Relaxed structures: P-3m1 Mg3Sb2(0001) on Fd-3m Ge(111)

3 cells of Mg3Sb2(0001) on 4 of Ge(111), with [01-10] along [10-1]; the film is strained by +1.3% and +1.3% in the plane and −0.7% along its normal. The learned potential PET-MAD placed the film on the substrate, for up to three pairs of terminations. DFT then relaxed up to 6 Å on each side of the interface, with the rest of the substrate held and the rest of the film rigid, and the same atoms of each slab alone.

The interface (56 Ge, 4 H, 36 Mg and 24 Sb atoms), relaxed in r2SCAN+rVV10:
120
Lattice="8.0016 0 0 -4.0008 6.9296 0 0 0 64.8" pbc="T T F"
H 2.011 1.156 6.811
H 6.012 1.156 6.811
H 0.01 4.621 6.811
H 4.011 4.621 6.811
Ge 2.009 1.157 8.353
Ge 6.01 1.157 8.353
Ge 0.009 4.622 8.353
Ge 4.01 4.622 8.353
Ge 0.008 2.312 9.132
Ge 4.009 2.312 9.132
Ge -1.992 5.776 9.132
Ge 2.008 5.776 9.132
Ge 0.007 2.311 11.577
Ge 4.008 2.311 11.577
Ge -1.993 5.775 11.577
Ge 2.008 5.775 11.577
Ge 0.007 0.001 12.399
Ge 4.008 0.001 12.399
Ge -1.993 3.465 12.399
Ge 2.007 3.465 12.399
Ge 0 0 14.848
Ge 4.001 0 14.848
Ge -2 3.465 14.848
Ge 2 3.465 14.848
Ge 2 1.155 15.665
Ge 6.001 1.155 15.665
Ge 0 4.62 15.665
Ge 4.001 4.62 15.665
Ge 2 1.155 18.115
Ge 6.001 1.155 18.115
Ge 0 4.62 18.115
Ge 4.001 4.62 18.115
Ge 0 2.31 18.932
Ge 4.001 2.31 18.932
Ge -2 5.775 18.932
Ge 2 5.775 18.932
Ge 0 2.31 21.382
Ge 4.001 2.31 21.382
Ge -2 5.775 21.382
Ge 2 5.775 21.382
Ge 0 0 22.198
Ge 4.001 0 22.198
Ge -2 3.465 22.198
Ge 2 3.465 22.198
Ge 0.002 0.011 24.659
Ge 5.984 3.449 24.664
Ge 1.976 3.481 24.661
Ge -0.017 6.927 24.664
Ge 5.986 1.139 25.482
Ge 1.99 1.178 25.476
Ge -0.038 4.625 25.494
Ge 3.978 4.632 25.452
Ge 2.009 1.13 27.941
Ge 3.996 4.604 27.918
Ge 5.944 1.118 27.951
Ge -0.048 4.633 27.972
Ge -0.033 2.288 28.754
Ge 3.968 2.323 28.794
Ge 1.993 5.744 28.767
Ge -2.055 5.764 28.822
Mg 5.109 2.366 31.191
Mg 1.48 4.749 31.239
Mg -2.541 6.804 31.248
Sb -0.035 2.324 31.474
Sb 0.045 6.929 32.396
Sb 4.018 4.665 32.473
Mg -1.386 4.776 33.798
Mg 2.605 6.865 33.778
Mg 3.302 2.338 34.193
Sb 5.956 2.361 35.559
Sb 1.902 0.083 35.652
Sb 1.896 4.646 35.664
Mg 4.565 0.055 36.606
Mg 0.564 2.365 36.606
Mg 4.565 4.675 36.606
Mg 1.895 0.052 38.535
Mg 5.896 2.362 38.535
Mg 1.895 4.672 38.535
Sb 4.562 0.055 39.518
Sb 0.561 2.365 39.518
Sb 4.562 4.675 39.518
Mg 7.232 0.055 41.148
Mg 3.231 2.365 41.148
Mg -0.77 4.674 41.148
Sb 1.897 0.055 42.774
Sb 5.898 2.365 42.774
Sb 1.897 4.675 42.774
Mg 4.565 0.055 43.757
Mg 0.564 2.365 43.757
Mg 4.565 4.675 43.757
Mg 1.895 0.052 45.686
Mg 5.896 2.362 45.686
Mg 1.895 4.672 45.686
Sb 4.562 0.055 46.669
Sb 0.561 2.365 46.669
Sb 4.562 4.675 46.669
Mg 7.232 0.055 48.299
Mg 3.231 2.365 48.299
Mg -0.77 4.674 48.299
Sb 1.897 0.055 49.925
Sb 5.898 2.365 49.925
Sb 1.897 4.675 49.925
Mg 4.565 0.055 50.908
Mg 0.564 2.365 50.908
Mg 4.565 4.675 50.908
Mg 1.895 0.052 52.837
Mg 5.896 2.362 52.837
Mg 1.895 4.672 52.837
Sb 4.563 0.054 53.818
Sb 0.562 2.364 53.818
Sb 4.563 4.673 53.818
Mg 7.243 0.057 55.388
Mg 3.243 2.367 55.388
Mg -0.758 4.677 55.388
Sb 1.899 0.056 57.121
Sb 5.9 2.366 57.121
Sb 1.899 4.676 57.121
Mg 4.565 0.058 57.773
Mg 0.564 2.368 57.773
Mg 4.565 4.678 57.773

The strained slab of P-3m1 Mg3Sb2(0001) alone (36 Mg and 24 Sb atoms), relaxed in r2SCAN+rVV10:
60
Lattice="8.0016 0 0 -4.0008 6.9296 0 0 0 40.32" pbc="T T F"
Mg 1.697 0.081 7.034
Mg 1.709 4.742 6.965
Sb 4.335 0.05 7.743
Sb 0.447 2.428 7.729
Sb 4.322 4.761 7.75
Mg 5.723 2.404 7.98
Mg 2.809 2.395 9.462
Mg -0.678 4.888 9.527
Mg 3.258 6.81 9.564
Sb 5.83 2.371 11.122
Sb 1.824 0.061 11.205
Sb 1.824 4.685 11.219
Mg 4.487 0.063 12.155
Mg 0.486 2.373 12.155
Mg 4.487 4.683 12.155
Mg 1.817 0.06 14.084
Mg 5.818 2.37 14.084
Mg 1.817 4.68 14.084
Sb 4.485 0.063 15.067
Sb 0.484 2.373 15.067
Sb 4.484 4.683 15.067
Mg 7.154 0.063 16.697
Mg 3.153 2.373 16.697
Mg -0.847 4.682 16.697
Sb 1.82 0.063 18.323
Sb 5.821 2.373 18.323
Sb 1.82 4.683 18.323
Mg 4.487 0.063 19.306
Mg 0.486 2.373 19.306
Mg 4.487 4.683 19.306
Mg 1.817 0.06 21.236
Mg 5.818 2.37 21.236
Mg 1.817 4.68 21.236
Sb 4.485 0.063 22.218
Sb 0.484 2.373 22.218
Sb 4.484 4.683 22.218
Mg 7.154 0.063 23.848
Mg 3.153 2.373 23.848
Mg -0.847 4.682 23.848
Sb 1.82 0.063 25.474
Sb 5.821 2.373 25.474
Sb 1.82 4.683 25.474
Mg 4.487 0.063 26.457
Mg 0.486 2.373 26.457
Mg 4.487 4.683 26.457
Mg 1.817 0.06 28.387
Mg 5.818 2.37 28.387
Mg 1.817 4.68 28.387
Sb 4.485 0.062 29.368
Sb 0.484 2.372 29.368
Sb 4.485 4.681 29.368
Mg 7.166 0.065 30.938
Mg 3.165 2.375 30.938
Mg -0.836 4.685 30.938
Sb 1.821 0.064 32.67
Sb 5.822 2.374 32.67
Sb 1.821 4.684 32.67
Mg 4.487 0.066 33.323
Mg 0.487 2.376 33.323
Mg 4.487 4.686 33.323
